Relaxed structures: P63/mmc Mg(10-11) on I41/amd ScPO4(100)

4 cells of Mg(10-11) on 2 of ScPO4(100), with [1-210] along [010]; the film is strained by +4.4% and −1.8% in the plane and −1.3% along its normal. The learned potential PET-MAD placed the film on the substrate, for up to three pairs of terminations. DFT then relaxed up to 6 Å on each side of the interface, with the rest of the substrate held and the rest of the film rigid, and the same atoms of each slab alone.

The interface (Mg40O96P24Sc24), relaxed in r2SCAN+rVV10:
184
Lattice="0 6.5622 0 -11.5947 0 0 0 0 44.8" pbc="T T F"
O -6.194 0 7.173
O -0.397 0 7.173
O -6.851 3.28 7.171
O -1.054 3.28 7.171
O -8.265 1.168 8.245
O -2.468 1.168 8.245
O -10.575 2.113 8.244
O -4.778 2.113 8.244
O -10.576 4.45 8.242
O -4.778 4.45 8.242
O -8.267 5.394 8.241
O -2.47 5.394 8.241
P -5.801 3.281 8.258
P -0.004 3.281 8.258
P -7.244 6.561 8.259
P -1.446 6.561 8.259
Sc -8.605 3.281 8.419
Sc -2.807 3.281 8.419
Sc -10.237 6.561 8.416
Sc -4.44 6.561 8.416
O -6.705 3.282 9.541
O -0.907 3.282 9.541
O -6.34 6.56 9.541
O -0.543 6.56 9.541
O -9.16 3.282 10.444
O -3.363 3.282 10.444
O -9.683 6.561 10.444
O -3.886 6.561 10.444
P -8.701 0 11.63
Sc -5.817 0.001 11.618
P -2.904 0 11.63
Sc -0.02 0.001 11.618
O -7.731 1.189 11.629
O -1.933 1.189 11.629
O -11.112 2.093 11.629
O -5.315 2.093 11.629
P -10.141 3.281 11.631
Sc -7.224 3.283 11.618
P -4.344 3.281 11.631
Sc -1.427 3.283 11.618
O -11.112 4.469 11.631
O -5.314 4.469 11.631
O -7.73 5.374 11.631
O -1.932 5.374 11.631
O -9.668 0 12.817
O -3.871 0 12.817
O -9.173 3.281 12.817
O -3.376 3.281 12.817
O -6.275 0 13.725
O -0.477 0 13.725
O -6.769 3.281 13.725
O -0.972 3.281 13.725
Sc -10.145 0 14.912
P -7.247 0 14.912
Sc -4.348 0 14.912
P -1.449 0 14.912
O -8.219 1.186 14.912
O -2.421 1.186 14.912
O -10.623 2.095 14.912
O -4.825 2.095 14.912
Sc -8.696 3.281 14.912
P -5.797 3.281 14.912
Sc -2.899 3.281 14.912
P 0 3.281 14.912
O -10.623 4.467 14.912
O -4.825 4.467 14.912
O -8.219 5.376 14.912
O -2.421 5.376 14.912
O -6.275 0 16.098
O -0.477 0 16.098
O -6.769 3.281 16.098
O -0.972 3.281 16.098
O -9.668 0 17.007
O -3.871 0 17.007
O -9.173 3.281 17.007
O -3.376 3.281 17.007
P -8.696 0 18.193
Sc -5.797 0 18.193
P -2.899 0 18.193
Sc 0 0 18.193
O -7.724 1.186 18.193
O -1.927 1.186 18.193
O -11.117 2.095 18.193
O -5.32 2.095 18.193
P -10.145 3.281 18.193
Sc -7.247 3.281 18.193
P -4.348 3.281 18.193
Sc -1.449 3.281 18.193
O -11.117 4.467 18.193
O -5.32 4.467 18.193
O -7.724 5.376 18.193
O -1.927 5.376 18.193
O -9.668 0 19.379
O -3.871 0 19.379
O -9.173 3.281 19.379
O -3.376 3.281 19.379
O -6.275 0 20.288
O -0.477 0 20.288
O -6.769 3.281 20.288
O -0.972 3.281 20.288
Sc -10.147 0 21.471
P -7.25 0 21.474
Sc -4.352 0 21.482
P -1.452 0 21.478
O -8.224 1.188 21.471
O -2.433 1.185 21.481
O -10.622 2.094 21.478
O -4.816 2.096 21.487
Sc -8.694 3.281 21.468
P -5.797 3.281 21.479
Sc -2.896 3.281 21.479
P -0.002 3.282 21.477
O -10.621 4.469 21.477
O -4.816 4.466 21.486
O -8.224 5.375 21.471
O -2.433 5.377 21.481
O -6.27 0.001 22.657
O -0.482 0.001 22.667
O -6.773 3.281 22.662
O -0.989 3.281 22.656
O -9.657 0.002 23.553
O -3.868 0.001 23.622
O -9.174 3.282 23.552
O -3.363 3.283 23.623
P -8.682 0.001 24.742
O -7.708 1.187 24.75
O -11.145 2.097 24.709
P -10.169 3.283 24.721
O -11.146 4.468 24.709
Sc -11.55 0.002 24.758
Sc -5.796 0.002 24.77
P -2.875 0.001 24.792
O -1.914 1.194 24.799
O -5.338 2.088 24.753
Sc -7.295 3.282 24.763
P -4.381 3.283 24.769
Sc -1.457 3.282 24.777
O -5.34 4.478 24.753
O -7.708 5.378 24.75
O -1.912 5.372 24.802
O -9.659 0.002 25.921
O -9.222 3.283 25.926
O -3.806 0.003 26.041
O -3.497 3.283 26.049
Mg -3.908 1.641 27.547
Mg -3.907 4.93 27.547
Mg -9.765 0.006 27.894
Mg -9.658 3.287 27.871
Mg -6.564 0.006 28.217
Mg -0.752 1.669 28.205
Mg -0.751 4.904 28.209
Mg -6.533 3.288 28.267
Mg -2.657 0.007 29.999
Mg -2.663 3.287 30.014
Mg -8.424 1.639 30.106
Mg -8.425 4.936 30.105
Mg -5.251 1.639 30.528
Mg -5.251 4.938 30.528
Mg -11.105 0.008 30.608
Mg -11.085 3.288 30.585
Mg -7.127 0.006 32.426
Mg -1.33 1.647 32.426
Mg -7.127 3.288 32.426
Mg -1.33 4.928 32.426
Mg -3.988 0.009 32.888
Mg -9.786 1.65 32.888
Mg -3.988 3.29 32.888
Mg -9.786 4.931 32.888
Mg -0.058 0.009 34.793
Mg -5.855 1.649 34.793
Mg -0.058 3.29 34.793
Mg -5.855 4.93 34.793
Mg -8.519 0.01 35.289
Mg -2.722 1.651 35.289
Mg -8.519 3.291 35.289
Mg -2.722 4.932 35.289
Mg -4.602 0.009 37.227
Mg -10.399 1.65 37.227
Mg -4.602 3.29 37.227
Mg -10.399 4.931 37.227
Mg -1.44 0.012 37.635
Mg -7.237 1.652 37.635
Mg -1.44 3.293 37.635
Mg -7.237 4.933 37.635

The strained slab of P63/mmc Mg(10-11) alone (Mg40), relaxed in r2SCAN+rVV10:
40
Lattice="0 6.5622 0 -11.5947 0 0 0 0 23.04" pbc="T T F"
Mg -9.733 0.016 6.541
Mg -3.937 1.652 6.543
Mg -9.731 3.295 6.543
Mg -3.938 4.935 6.543
Mg -6.574 0.013 6.948
Mg -0.776 1.653 6.946
Mg -0.776 4.934 6.949
Mg -6.572 3.295 6.952
Mg -2.655 0.01 8.891
Mg -8.454 1.65 8.891
Mg -2.659 3.295 8.89
Mg -8.458 4.931 8.889
Mg -11.116 0.008 9.384
Mg -5.318 1.65 9.384
Mg -11.118 3.288 9.382
Mg -5.322 4.934 9.385
Mg -7.191 0.007 11.29
Mg -1.394 1.648 11.29
Mg -7.191 3.288 11.29
Mg -1.394 4.929 11.29
Mg -4.052 0.01 11.752
Mg -9.85 1.651 11.752
Mg -4.052 3.291 11.752
Mg -9.85 4.932 11.752
Mg -0.122 0.009 13.657
Mg -5.919 1.65 13.657
Mg -0.122 3.29 13.657
Mg -5.919 4.931 13.657
Mg -8.583 0.011 14.153
Mg -2.786 1.652 14.153
Mg -8.583 3.292 14.153
Mg -2.786 4.933 14.153
Mg -4.666 0.01 16.092
Mg -10.463 1.65 16.092
Mg -4.666 3.291 16.092
Mg -10.463 4.931 16.092
Mg -1.504 0.012 16.499
Mg -7.301 1.653 16.499
Mg -1.504 3.293 16.499
Mg -7.301 4.934 16.499
